Relaxed point defects in InGa4Sb5 (R3m)

Each is one defect in a periodic cell, named by the atoms that it adds and removes. Nearby atoms may have rearranged, and its site needn't be the most stable one. Unless it was free, the lattice is the bulk crystal's, which may come from another functional.

One Sb vacancy (Ga28In7Sb34, charge -3), relaxed in r2SCAN+rVV10:
69
Lattice="-8.7455 -7.5738 0 2.1864 -11.3607 0 0 -2.5246 17.9073" pbc="T T T"
Sb -4.361 -15.127 2.628
Sb 0.009 -7.55 2.617
Sb -6.564 -11.394 2.75
Sb -2.203 -11.34 2.741
Sb -2.161 -3.799 2.743
Sb -6.553 -18.906 2.758
Sb -4.383 -7.574 2.777
Ga -6.542 -16.35 3.585
Ga -4.375 -12.668 3.642
Ga 0.009 -12.63 3.589
Ga -6.56 -8.87 3.613
Ga -2.13 -8.824 3.6
Ga -4.381 -5.025 3.597
Ga 0.033 -5.106 3.655
Sb -6.564 -16.387 6.266
Sb -4.363 -12.624 6.312
Sb -0.011 -12.615 6.271
Sb -6.568 -8.836 6.282
Sb -2.189 -8.816 6.282
Sb -4.372 -5.042 6.281
Sb -0.008 -5.049 6.315
Ga -4.369 -17.673 7.149
Ga -6.548 -13.888 7.203
Ga -2.17 -13.9 7.198
Ga -4.359 -10.104 7.168
Ga 0.007 -10.098 7.158
Ga -2.181 -6.315 7.207
Ga -0.001 -2.529 7.162
Sb -4.393 -17.669 9.807
Sb -4.38 -10.091 9.831
Sb -0.011 -10.098 9.821
Sb -0.004 -2.519 9.818
Sb -6.569 -13.896 9.862
Sb -2.201 -13.9 9.859
Sb -2.193 -6.31 9.867
Ga -6.556 -18.945 10.714
Ga -6.558 -11.368 10.72
Ga -2.185 -11.381 10.724
Ga -4.387 -7.573 10.718
Ga -2.165 -3.786 10.732
Ga -4.376 -15.184 10.778
Ga 0 -7.605 10.785
Sb -6.564 -18.836 13.352
Sb -4.508 -15.236 13.433
Sb -6.569 -11.365 13.375
Sb -2.207 -11.372 13.38
Sb 0.08 -7.669 13.439
Sb -4.415 -7.542 13.364
Sb -2.16 -3.774 13.384
Ga -2.198 -16.356 14.207
Ga -4.381 -12.707 14.222
Ga 0.065 -12.596 14.213
Ga -6.61 -8.832 14.22
Ga -2.209 -8.821 14.198
Ga 0.009 -5.133 14.241
Ga -6.549 -16.549 14.938
Sb -2.131 -16.28 16.846
Sb -2.247 -8.981 16.836
Sb -4.658 -12.818 16.878
Sb 0.151 -12.327 16.863
Sb -6.619 -8.548 16.868
Sb 0.212 -5.23 16.89
In -4.74 -17.11 17.588
In 0.445 -9.531 17.568
In -2.144 -13.644 17.782
In -8.705 -10.155 17.809
In -2.169 -6.365 17.786
In -6.557 -14.816 17.863
In -4.558 -10.156 17.851

One Sb vacancy (Ga28In7Sb34, charge +1), relaxed in r2SCAN+rVV10:
69
Lattice="-8.7455 -7.5738 0 2.1864 -11.3607 0 0 -2.5246 17.9073" pbc="T T T"
In -8.602 -7.718 0.012
In -4.41 -7.543 0.022
Sb -4.428 -15.098 2.729
Sb -6.571 -18.916 2.82
Sb -6.579 -11.373 2.791
Sb -2.211 -11.346 2.796
Sb -4.394 -7.559 2.824
Sb 0.023 -7.551 2.793
Sb -2.2 -3.773 2.774
Ga -0.009 -12.627 3.642
Ga -6.578 -8.847 3.649
Ga -2.179 -8.841 3.628
Ga -4.39 -5.021 3.598
Ga -6.541 -16.394 3.684
Ga -4.391 -12.626 3.677
Ga -0.002 -5.053 3.671
Sb -6.56 -16.4 6.33
Sb -4.373 -12.607 6.322
Sb -0.013 -12.607 6.301
Sb -6.568 -8.844 6.31
Sb -2.188 -8.801 6.294
Sb -4.405 -5.016 6.272
Sb -0.021 -5.034 6.315
Ga -4.358 -17.686 7.157
Ga -6.556 -13.879 7.164
Ga -2.177 -13.884 7.17
Ga -4.359 -10.096 7.157
Ga -0.003 -10.095 7.156
Ga -2.206 -6.292 7.152
Ga -0.009 -2.527 7.164
Sb -4.353 -17.679 9.82
Sb -6.567 -13.869 9.822
Sb -2.172 -13.881 9.827
Sb -4.366 -10.092 9.823
Sb -0.015 -10.1 9.815
Sb -2.212 -6.294 9.821
Sb -0.01 -2.531 9.825
Ga -6.547 -18.941 10.638
Ga -4.363 -15.157 10.645
Ga -0.001 -7.585 10.646
Ga -6.548 -11.356 10.69
Ga -2.182 -11.378 10.703
Ga -4.35 -7.596 10.716
Ga -2.176 -3.801 10.729
Sb -6.543 -18.993 13.316
Sb -4.307 -15.104 13.319
Sb -0.056 -7.548 13.332
Sb -2.184 -11.366 13.362
Sb -6.563 -11.345 13.35
Sb -4.35 -7.581 13.377
Sb -2.178 -3.794 13.4
Ga -6.538 -16.417 13.738
Ga -2.168 -16.441 14.249
Ga -4.377 -12.609 14.231
Ga 0.006 -12.633 14.234
Ga -6.516 -8.846 14.248
Ga -2.174 -8.882 14.269
Ga 0.038 -5.058 14.251
Sb -2.374 -16.299 16.874
Sb -4.564 -12.698 16.868
Sb 0.188 -12.55 16.87
Sb -1.991 -8.996 16.9
Sb -6.592 -8.618 16.881
Sb 0.051 -5.281 16.881
In -4.956 -17.264 17.809
In -6.546 -14.464 17.883
In -2.156 -13.681 17.886
In 0.55 -9.903 17.893
In -2.358 -6.38 17.856

One Sb vacancy (Ga28In7Sb34, charge -1), relaxed in r2SCAN+rVV10:
69
Lattice="-8.7455 -7.5738 0 2.1864 -11.3607 0 0 -2.5246 17.9073" pbc="T T T"
In -6.822 -11.955 0.028
In -4.477 -7.644 0
In 0.472 -7.099 0.029
Sb -4.48 -15.059 2.435
Sb -6.585 -18.874 2.801
Sb -6.612 -11.345 2.818
Sb -2.245 -11.31 2.779
Sb -4.428 -7.537 2.815
Sb -0.025 -7.533 2.821
Sb -2.222 -3.758 2.766
Ga -4.483 -4.958 3.533
Ga -6.51 -16.325 3.622
Ga -4.414 -12.676 3.609
Ga -0.025 -12.591 3.612
Ga -6.603 -8.827 3.656
Ga -2.21 -8.808 3.657
Ga -0.027 -5.043 3.716
Sb -4.403 -5.019 6.246
Sb -6.545 -16.391 6.293
Sb -4.375 -12.627 6.285
Sb -0.007 -12.6 6.285
Sb -6.569 -8.837 6.315
Sb -2.192 -8.806 6.323
Sb -0.025 -5.033 6.357
Ga -4.352 -17.677 7.16
Ga -6.551 -13.89 7.182
Ga -2.17 -13.886 7.161
Ga -4.359 -10.116 7.163
Ga 0.017 -10.087 7.163
Ga -2.203 -6.298 7.204
Ga -0.004 -2.519 7.184
Sb -4.331 -17.698 9.813
Sb -6.539 -13.903 9.84
Sb -2.151 -13.905 9.818
Sb -4.35 -10.118 9.833
Sb 0.019 -10.12 9.834
Sb 0.027 -2.54 9.834
Sb -2.144 -6.334 9.895
Ga -6.514 -18.961 10.672
Ga -4.328 -15.185 10.656
Ga -6.521 -11.393 10.713
Ga -2.156 -11.407 10.721
Ga -4.325 -7.61 10.733
Ga -2.141 -3.806 10.729
Ga 0.083 -7.642 10.796
Sb -6.478 -18.97 13.311
Sb -4.301 -15.185 13.29
Sb -6.511 -11.417 13.364
Sb -2.144 -11.407 13.388
Sb -4.319 -7.6 13.393
Sb -2.104 -3.795 13.392
Sb 0.17 -7.696 13.507
Ga -2.108 -16.413 14.212
Ga -4.33 -12.711 14.231
Ga -6.508 -8.916 14.229
Ga 0.068 -5.137 14.239
Ga 0.105 -12.621 14.257
Ga -2.112 -8.888 14.254
Ga -6.265 -16.574 14.474
Sb -2.388 -16.263 16.837
Sb -4.686 -12.808 16.877
Sb 0.145 -12.344 16.909
Sb -2.121 -8.988 16.902
Sb -6.576 -8.609 16.853
Sb -0.075 -5.163 16.881
In -5.149 -17.144 16.993
In -2.18 -13.642 17.844
In -2.429 -6.375 17.839
In -8.677 -10.119 17.88

One Sb vacancy (Ga28In7Sb34, charge -2, atomic moments summing to 0.5 μB), relaxed in r2SCAN+rVV10:
69
Lattice="-8.7455 -7.5738 0 2.1864 -11.3607 0 0 -2.5246 17.9073" pbc="T T T"
In -6.777 -12.057 0.019
Sb -4.427 -15.095 2.486
Sb -6.568 -18.89 2.782
Sb -6.587 -11.37 2.806
Sb -2.223 -11.331 2.759
Sb -4.407 -7.558 2.803
Sb -0.015 -7.557 2.751
Sb -2.206 -3.786 2.761
Ga -6.51 -16.338 3.602
Ga -4.387 -12.692 3.613
Ga -0.005 -12.615 3.595
Ga -6.585 -8.845 3.642
Ga -2.183 -8.83 3.641
Ga -4.457 -4.988 3.572
Ga -0.005 -5.078 3.682
Sb -6.546 -16.39 6.277
Sb -4.364 -12.631 6.288
Sb -0.001 -12.608 6.272
Sb -6.563 -8.84 6.304
Sb -2.186 -8.817 6.311
Sb -4.379 -5.036 6.268
Sb -0.016 -5.045 6.331
Ga -4.353 -17.678 7.155
Ga -6.546 -13.89 7.19
Ga -2.162 -13.895 7.167
Ga -4.354 -10.118 7.164
Ga 0.022 -10.094 7.16
Ga -2.184 -6.312 7.213
Ga 0.002 -2.53 7.169
Sb -4.354 -17.686 9.808
Sb -6.548 -13.901 9.848
Sb -2.16 -13.905 9.826
Sb -4.356 -10.111 9.831
Sb 0.014 -10.114 9.829
Sb 0.022 -2.533 9.822
Sb -2.161 -6.328 9.888
Ga -6.525 -18.957 10.694
Ga -4.339 -15.179 10.694
Ga -6.532 -11.383 10.719
Ga -2.16 -11.4 10.723
Ga -4.35 -7.598 10.726
Ga -2.141 -3.798 10.73
Ga 0.053 -7.629 10.797
Sb -6.501 -18.914 13.331
Sb -4.382 -15.214 13.332
Sb -6.53 -11.399 13.372
Sb -2.17 -11.395 13.387
Sb -4.357 -7.574 13.378
Sb -2.117 -3.783 13.387
Sb 0.139 -7.688 13.484
Ga -2.137 -16.384 14.204
Ga -4.35 -12.721 14.223
Ga 0.096 -12.604 14.236
Ga -6.542 -8.885 14.235
Ga -2.152 -8.86 14.229
Ga 0.048 -5.137 14.244
Ga -6.36 -16.56 14.667
Sb -2.301 -16.263 16.835
Sb -4.685 -12.831 16.876
Sb 0.147 -12.309 16.888
Sb -2.197 -8.989 16.874
Sb -6.576 -8.559 16.864
Sb 0.008 -5.163 16.896
In -5.056 -17.074 17.217
In -2.16 -13.637 17.813
In -8.68 -10.098 17.85
In 0.427 -9.559 17.828
In -2.351 -6.37 17.819
In -4.527 -10.182 17.886

One Ga vacancy (Ga27In7Sb35, charge -3), relaxed in r2SCAN+rVV10:
69
Lattice="-8.7455 -7.5738 0 2.1864 -11.3607 0 0 -2.5246 17.9073" pbc="T T T"
In -6.558 -11.396 0.03
In -2.156 -11.351 0.027
In -4.407 -7.55 0.036
In -2.175 -3.786 0.015
In -6.558 -18.956 0.182
In -4.35 -15.14 0.178
In -0.017 -7.572 0.15
Sb -6.542 -11.373 2.843
Sb -2.172 -11.337 2.841
Sb -4.42 -7.552 2.849
Sb -2.177 -3.783 2.826
Sb 0.218 -7.718 2.936
Sb -6.573 -18.615 2.96
Sb -4.625 -15.28 2.96
Ga -4.321 -12.73 3.59
Ga 0.123 -12.594 3.582
Ga -6.681 -8.818 3.583
Ga -2.13 -8.764 3.583
Ga 0.004 -5.16 3.583
Ga -4.444 -4.977 3.587
Sb -6.562 -16.401 5.975
Sb -4.398 -12.628 6.278
Sb -0.005 -12.6 6.272
Sb -6.566 -8.809 6.272
Sb -2.172 -8.844 6.271
Sb -4.391 -5.051 6.274
Sb 0.022 -5.057 6.271
Ga -4.465 -17.619 7.101
Ga -6.547 -14.013 7.114
Ga -2.177 -13.891 7.125
Ga -4.368 -10.104 7.118
Ga 0.115 -10.051 7.103
Ga -2.173 -6.32 7.115
Ga 0.007 -2.534 7.114
Sb -4.375 -17.668 9.778
Sb -6.563 -13.878 9.788
Sb -2.193 -13.884 9.798
Sb -4.375 -10.093 9.792
Sb -0.003 -10.094 9.779
Sb -2.184 -6.311 9.793
Sb -0.004 -2.519 9.789
Ga -6.549 -18.938 10.665
Ga -4.372 -15.163 10.672
Ga -6.549 -11.37 10.67
Ga -2.172 -11.367 10.668
Ga -4.368 -7.579 10.669
Ga 0.018 -7.589 10.678
Ga -2.176 -3.797 10.672
Sb -6.56 -18.937 13.324
Sb -4.377 -15.15 13.333
Sb -6.559 -11.353 13.33
Sb -2.185 -11.363 13.33
Sb -4.381 -7.577 13.332
Sb 0 -7.574 13.339
Sb -2.189 -3.787 13.332
Ga -6.549 -16.43 14.231
Ga -2.18 -16.427 14.215
Ga -4.361 -12.635 14.214
Ga 0.015 -12.635 14.224
Ga -2.178 -8.851 14.213
Ga -6.554 -8.846 14.233
Ga 0.014 -5.057 14.213
Sb -2.21 -16.412 16.846
Sb -4.378 -12.613 16.849
Sb -2.185 -8.848 16.845
Sb 0.011 -5.019 16.843
Sb -6.559 -16.457 16.866
Sb 0.039 -12.602 16.857
Sb -6.616 -8.803 16.867

One Ga vacancy (Ga27In7Sb35, charge -2, atomic moments summing to 0.6 μB), relaxed in r2SCAN+rVV10:
69
Lattice="-8.7455 -7.5738 0 2.1864 -11.3607 0 0 -2.5246 17.9073" pbc="T T T"
In -6.557 -11.403 0.023
In -2.167 -11.35 0.029
In -4.41 -7.549 0.033
In -2.18 -3.791 0.014
In -4.362 -15.149 0.169
In -0.027 -7.578 0.154
In -0.001 -0.022 0.155
Sb -6.564 -11.375 2.832
Sb -2.194 -11.356 2.84
Sb -4.401 -7.542 2.843
Sb -2.159 -3.77 2.822
Sb -6.559 -18.635 2.925
Sb 0.23 -7.744 2.932
Sb -4.617 -15.297 2.952
Ga -4.367 -12.722 3.634
Ga 0.096 -12.573 3.611
Ga -6.656 -8.803 3.605
Ga -2.134 -8.767 3.593
Ga -0.005 -5.17 3.607
Ga -4.436 -4.963 3.609
Sb -6.548 -16.388 5.973
Sb -4.401 -12.627 6.303
Sb 0.005 -12.589 6.287
Sb -6.562 -8.803 6.282
Sb -2.167 -8.84 6.273
Sb 0.03 -5.06 6.283
Sb -4.383 -5.047 6.285
Ga -4.462 -17.607 7.11
Ga -6.548 -14.015 7.142
Ga -2.175 -13.885 7.132
Ga -4.365 -10.096 7.128
Ga 0.121 -10.034 7.107
Ga -2.17 -6.317 7.127
Ga 0.011 -2.532 7.124
Sb -4.373 -17.667 9.781
Sb -6.562 -13.878 9.804
Sb -2.19 -13.881 9.799
Sb -4.373 -10.092 9.796
Sb 0 -10.089 9.779
Sb -2.182 -6.311 9.797
Sb -0.003 -2.518 9.793
Ga -6.55 -18.935 10.658
Ga -4.369 -15.163 10.67
Ga -6.549 -11.366 10.665
Ga -2.17 -11.365 10.662
Ga -4.367 -7.577 10.664
Ga 0.016 -7.588 10.678
Ga -2.177 -3.797 10.669
Sb -6.562 -18.939 13.316
Sb -4.376 -15.153 13.33
Sb -6.558 -11.354 13.323
Sb -2.185 -11.364 13.322
Sb -4.379 -7.58 13.326
Sb 0.001 -7.573 13.337
Sb -2.192 -3.786 13.33
Ga -6.55 -16.432 14.218
Ga -2.183 -16.433 14.208
Ga -4.362 -12.636 14.201
Ga 0.011 -12.635 14.212
Ga -2.176 -8.853 14.2
Ga -6.556 -8.846 14.213
Ga 0.013 -5.053 14.199
Sb -2.21 -16.415 16.845
Sb -4.379 -12.615 16.838
Sb 0.034 -12.608 16.846
Sb -2.183 -8.857 16.834
Sb -6.612 -8.809 16.845
Sb 0.013 -5.033 16.834
Sb -6.566 -16.47 16.856

One In vacancy (Ga28In6Sb35, charge -3), loosely relaxed in r2SCAN+rVV10:
69
Lattice="-8.7455 -7.5738 0 2.1864 -11.3607 0 0 -2.5246 17.9073" pbc="T T T"
Sb -6.561 -18.924 2.467
Sb 0.012 -7.576 2.748
Sb -4.406 -15.149 2.771
Sb -2.175 -11.368 2.751
Sb -6.563 -11.333 2.755
Sb -4.389 -7.563 2.753
Sb -2.19 -3.766 2.758
Ga -6.556 -16.526 3.595
Ga -4.368 -12.626 3.605
Ga 0.107 -12.581 3.587
Ga -6.64 -8.785 3.585
Ga -2.175 -8.845 3.596
Ga 0.008 -5.057 3.602
Ga -4.369 -5.047 3.614
Sb -6.567 -16.415 6.272
Sb -4.379 -12.615 6.279
Sb 0.008 -12.605 6.266
Sb -6.576 -8.82 6.267
Sb -2.191 -8.829 6.276
Sb -4.379 -5.037 6.289
Sb -0.005 -5.046 6.279
Ga -4.37 -17.679 7.167
Ga -6.552 -13.902 7.153
Ga -2.168 -13.879 7.154
Ga -4.372 -10.097 7.153
Ga 0.008 -10.103 7.174
Ga -2.181 -6.319 7.165
Ga 0.007 -2.529 7.16
Sb -4.38 -17.669 9.831
Sb -6.561 -13.881 9.817
Sb -2.185 -13.878 9.818
Sb -4.382 -10.096 9.821
Sb -0.006 -10.084 9.839
Sb -2.201 -6.312 9.83
Sb -0.007 -2.523 9.82
Ga -6.556 -18.947 10.726
Ga -4.359 -15.152 10.718
Ga -6.554 -11.37 10.723
Ga -2.177 -11.37 10.727
Ga -4.377 -7.592 10.733
Ga 0.007 -7.567 10.726
Ga -2.179 -3.798 10.724
Sb -6.561 -18.964 13.373
Sb -4.375 -15.14 13.37
Sb -2.177 -11.377 13.382
Sb -6.598 -11.345 13.372
Sb -4.396 -7.59 13.387
Sb 0.002 -7.559 13.377
Sb -2.172 -3.783 13.371
Ga -6.553 -16.444 14.222
Ga -2.163 -16.425 14.233
Ga -4.39 -12.61 14.236
Ga -2.171 -8.851 14.221
Ga 0.009 -12.645 14.358
Ga -6.556 -8.853 14.385
Ga 0.006 -5.065 14.375
Sb -2.208 -16.454 16.874
Sb -6.584 -16.377 16.858
Sb -4.35 -12.562 16.878
Sb -2.168 -8.818 16.857
Sb 0.413 -12.91 16.965
Sb -7.037 -9.09 16.986
Sb 0.009 -4.498 16.965
In -4.405 -17.842 17.83
In -6.685 -13.782 17.804
In -2.062 -13.83 17.8
In -0.007 -10.303 17.799
In -4.521 -9.936 17.806
In -1.993 -6.222 17.81

One In vacancy (Ga28In6Sb35, charge -1), loosely relaxed in r2SCAN+rVV10:
69
Lattice="-8.7455 -7.5738 0 2.1864 -11.3607 0 0 -2.5246 17.9073" pbc="T T T"
In -4.495 -15.316 0.003
Sb -6.553 -18.919 2.475
Sb -4.405 -15.169 2.817
Sb -2.164 -11.369 2.778
Sb -6.555 -11.322 2.792
Sb -4.376 -7.562 2.776
Sb 0.022 -7.592 2.779
Sb -2.168 -3.741 2.797
Ga -6.558 -16.544 3.637
Ga -4.361 -12.624 3.619
Ga 0.119 -12.555 3.62
Ga -6.64 -8.761 3.609
Ga -2.171 -8.848 3.622
Ga 0.015 -5.06 3.615
Ga -4.353 -5.049 3.629
Sb -6.566 -16.419 6.294
Sb -4.379 -12.616 6.285
Sb 0.008 -12.588 6.288
Sb -6.573 -8.82 6.277
Sb -2.188 -8.829 6.288
Sb -4.37 -5.028 6.298
Sb -0.005 -5.045 6.286
Ga -6.553 -13.902 7.144
Ga -4.369 -10.096 7.145
Ga -4.362 -17.678 7.164
Ga -2.168 -13.871 7.152
Ga 0.008 -10.091 7.195
Ga -2.182 -6.322 7.165
Ga 0.001 -2.523 7.154
Sb -4.379 -17.672 9.825
Sb -6.564 -13.887 9.804
Sb -2.188 -13.873 9.816
Sb -4.371 -10.095 9.809
Sb -2.21 -6.316 9.832
Sb -0.016 -2.525 9.81
Sb -0.005 -10.076 9.855
Ga -6.549 -11.371 10.648
Ga -6.556 -18.95 10.707
Ga -4.362 -15.155 10.691
Ga -2.173 -11.368 10.715
Ga -4.388 -7.6 10.725
Ga 0.003 -7.553 10.722
Ga -2.189 -3.804 10.697
Sb -4.379 -15.138 13.349
Sb -0.021 -15.142 13.347
Sb -6.57 -11.352 13.29
Sb -6.585 -18.96 13.358
Sb -2.184 -11.357 13.372
Sb -4.424 -7.602 13.394
Sb -0.007 -7.533 13.389
Ga -6.559 -16.432 14.198
Ga -2.19 -16.439 14.216
Ga -4.385 -12.613 14.207
Ga -2.19 -8.834 14.219
Ga -0.018 -12.649 14.326
Ga -6.601 -8.897 14.32
Ga 0.019 -4.997 14.265
Sb -6.641 -16.406 16.84
Sb -4.282 -12.556 16.848
Sb -2.256 -16.504 16.859
Sb 0.432 -12.966 16.919
Sb -7.049 -9.212 16.94
Sb -2.147 -8.768 16.863
Sb 0.129 -4.501 16.889
In -2.058 -13.854 17.85
In -6.569 -13.766 17.876
In -0.052 -10.333 17.859
In -4.502 -9.936 17.851
In -2.03 -6.125 17.879

One In vacancy (Ga28In6Sb35, charge -2, atomic moments summing to 0.6 μB), relaxed in r2SCAN+rVV10:
69
Lattice="-8.7455 -7.5738 0 2.1864 -11.3607 0 0 -2.5246 17.9073" pbc="T T T"
Sb -6.557 -18.916 2.468
Sb -4.403 -15.157 2.796
Sb -2.169 -11.367 2.761
Sb -6.557 -11.319 2.776
Sb -4.38 -7.557 2.764
Sb 0.019 -7.585 2.765
Sb -2.177 -3.75 2.78
Ga -6.554 -16.535 3.616
Ga -4.363 -12.622 3.61
Ga 0.115 -12.563 3.601
Ga -6.639 -8.764 3.596
Ga -2.173 -8.845 3.605
Ga 0.015 -5.057 3.604
Ga -4.358 -5.045 3.624
Sb -6.567 -16.412 6.283
Sb -4.378 -12.613 6.281
Sb 0.008 -12.594 6.276
Sb -6.573 -8.818 6.272
Sb -2.189 -8.827 6.28
Sb -4.375 -5.032 6.295
Sb -0.004 -5.044 6.28
Ga -6.551 -13.898 7.15
Ga -4.367 -17.677 7.166
Ga -2.168 -13.874 7.154
Ga -4.369 -10.095 7.151
Ga 0.008 -10.095 7.183
Ga -2.18 -6.319 7.164
Ga 0.005 -2.524 7.156
Sb -4.381 -17.67 9.829
Sb -6.562 -13.882 9.813
Sb -2.187 -13.875 9.819
Sb -4.378 -10.096 9.817
Sb -0.005 -10.081 9.846
Sb -2.204 -6.315 9.83
Sb -0.013 -2.524 9.815
Ga -6.556 -18.949 10.718
Ga -4.361 -15.153 10.708
Ga -6.554 -11.368 10.689
Ga -2.175 -11.369 10.722
Ga -4.382 -7.596 10.728
Ga 0.006 -7.561 10.723
Ga -2.186 -3.803 10.711
Sb -6.584 -11.349 13.334
Sb -6.577 -18.962 13.368
Sb -4.38 -15.14 13.363
Sb -2.182 -11.368 13.379
Sb -4.411 -7.598 13.389
Sb -0.005 -7.549 13.382
Sb -2.193 -3.787 13.358
Ga -6.558 -16.44 14.212
Ga -2.18 -16.437 14.224
Ga -4.388 -12.614 14.224
Ga -2.183 -8.843 14.222
Ga -0.006 -12.652 14.341
Ga -6.579 -8.874 14.349
Ga 0.012 -5.037 14.309
Sb -2.248 -16.486 16.866
Sb -6.617 -16.39 16.852
Sb 0.424 -12.949 16.941
Sb -4.309 -12.546 16.865
Sb -2.143 -8.786 16.864
Sb 0.067 -4.529 16.919
Sb -7.041 -9.157 16.962
In -2.061 -13.85 17.821
In -6.609 -13.774 17.843
In -0.026 -10.329 17.829
In -4.502 -9.92 17.827
In -2.028 -6.166 17.849
In -4.463 -17.856 17.871

One interstitial Sb atom (Ga28In7Sb36, charge +1), relaxed in r2SCAN+rVV10:
71
Lattice="-8.7455 -7.5738 0 2.1864 -11.3607 0 0 -2.5246 17.9073" pbc="T T T"
In -6.531 -18.844 0.003
In -2.246 -11.23 0.049
In -4.375 -7.58 0.005
In -2.176 -3.699 0.014
In -3.977 -15.137 0.151
In -0.376 -7.613 0.195
Sb -6.569 -13.881 0.644
Sb -6.57 -18.886 2.811
Sb -2.209 -11.323 2.845
Sb -4.384 -7.531 2.824
Sb -2.165 -3.746 2.818
Sb -6.547 -11.204 2.854
Sb -4.278 -15.153 2.952
Sb -0.123 -7.602 2.984
Ga 0.047 -5.013 3.649
Ga -6.553 -16.393 3.664
Ga -4.389 -12.584 3.683
Ga 0.006 -12.592 3.656
Ga -6.558 -8.738 3.741
Ga -2.292 -8.859 3.8
Ga -4.268 -5.054 3.756
Sb -6.567 -16.383 6.307
Sb -4.388 -12.597 6.322
Sb -0.011 -12.593 6.297
Sb -0.006 -5.043 6.286
Sb -6.578 -8.779 6.359
Sb -2.244 -8.842 6.405
Sb -4.341 -5.031 6.369
Ga 0.001 -10.087 7.146
Ga -0.006 -2.534 7.102
Ga -4.362 -17.629 7.166
Ga -6.558 -13.876 7.152
Ga -2.182 -13.863 7.157
Ga -4.418 -10.104 7.209
Ga -2.158 -6.315 7.183
Sb -0.005 -2.563 9.731
Sb -4.372 -17.641 9.792
Sb -6.571 -13.877 9.794
Sb -2.192 -13.872 9.797
Sb -4.397 -10.093 9.834
Sb -0.005 -10.088 9.78
Sb -2.18 -6.309 9.809
Ga -6.546 -18.988 10.48
Ga -4.373 -15.138 10.644
Ga -6.566 -11.374 10.648
Ga -2.179 -11.359 10.625
Ga -4.368 -7.569 10.629
Ga 0.014 -7.583 10.646
Ga -2.178 -3.793 10.612
Sb -6.547 -18.958 13.093
Sb -2.187 -3.778 13.249
Sb -4.374 -15.116 13.285
Sb -6.568 -11.347 13.287
Sb -2.178 -11.34 13.267
Sb -4.365 -7.557 13.273
Sb -0.017 -7.529 13.284
Ga -6.571 -16.396 14.022
Ga 0.035 -12.622 14.037
Ga -2.179 -16.402 14.079
Ga -4.354 -12.605 14.095
Ga -6.552 -8.826 14.076
Ga -2.169 -8.835 14.104
Ga 0.001 -5.024 14.137
Sb -6.605 -17.871 16.195
Sb -2.086 -16.224 16.717
Sb -4.412 -12.603 16.729
Sb -0.015 -12.572 16.726
Sb -2.274 -8.726 16.75
Sb -6.523 -8.746 16.754
Sb -0.012 -4.966 16.771
In -6.585 -13.761 17.892

One interstitial Sb atom (Ga28In7Sb36, charge +3), relaxed in r2SCAN+rVV10:
71
Lattice="-8.7455 -7.5738 0 2.1864 -11.3607 0 0 -2.5246 17.9073" pbc="T T T"
In -6.547 -11.328 0.037
In -2.338 -11.27 0.033
In 2.14 -11.339 0.046
In -0.007 -7.726 0.032
In -4.26 -7.478 0.023
In -2.15 -3.789 0.011
In -4.382 -15.122 0.372
Sb -6.565 -18.923 2.832
Sb -6.575 -11.359 2.826
Sb -2.205 -11.352 2.82
Sb -4.386 -7.557 2.812
Sb -0.013 -7.563 2.82
Sb -2.2 -3.767 2.808
Sb -4.389 -15.143 3.106
Ga -6.624 -16.445 3.729
Ga -4.375 -12.564 3.727
Ga -0.004 -12.624 3.653
Ga -6.55 -8.842 3.651
Ga -2.187 -8.84 3.658
Ga -4.312 -5.079 3.718
Ga -0.007 -5.051 3.656
Sb -0.017 -12.608 6.291
Sb -6.558 -8.825 6.285
Sb -2.195 -8.822 6.298
Sb -4.367 -5.038 6.344
Sb -0.013 -5.041 6.296
Sb -6.581 -16.41 6.352
Sb -4.381 -12.594 6.355
Ga -4.364 -17.685 7.124
Ga -6.561 -13.888 7.128
Ga -2.179 -13.882 7.15
Ga -2.179 -6.32 7.145
Ga 0.005 -2.517 7.093
Ga -4.363 -10.074 7.154
Ga -0.013 -10.108 7.15
Sb 0.013 -2.513 9.739
Sb -4.373 -17.674 9.768
Sb -6.568 -13.905 9.769
Sb -2.179 -13.881 9.793
Sb -4.368 -10.094 9.799
Sb -0.014 -10.104 9.795
Sb -2.193 -6.304 9.784
Ga -6.552 -11.392 10.541
Ga -6.544 -18.941 10.578
Ga -4.358 -15.169 10.58
Ga -2.178 -11.377 10.626
Ga -4.369 -7.578 10.595
Ga -0.005 -7.587 10.591
Ga -2.15 -3.786 10.566
Sb -6.545 -11.527 13.182
Sb -0.15 -7.537 13.233
Sb -2.03 -3.71 13.207
Sb -6.581 -18.937 13.256
Sb -4.351 -15.15 13.256
Sb -2.197 -11.381 13.268
Sb -4.355 -7.587 13.276
Ga -6.711 -16.333 14.037
Ga -1.977 -16.316 14.033
Ga -6.561 -9.066 14.019
Ga -4.326 -12.66 14.151
Ga -0.012 -12.607 14.156
Ga -2.204 -8.906 14.166
Ga 0.028 -5.075 14.177
Sb -4.357 -17.681 15.304
Sb -6.621 -16.402 16.809
Sb -2.169 -16.347 16.789
Sb -0.068 -12.728 16.778
Sb -4.461 -12.511 16.768
Sb -6.557 -8.878 16.761
Sb -2.076 -8.811 16.786
Sb 0.018 -5.009 16.806
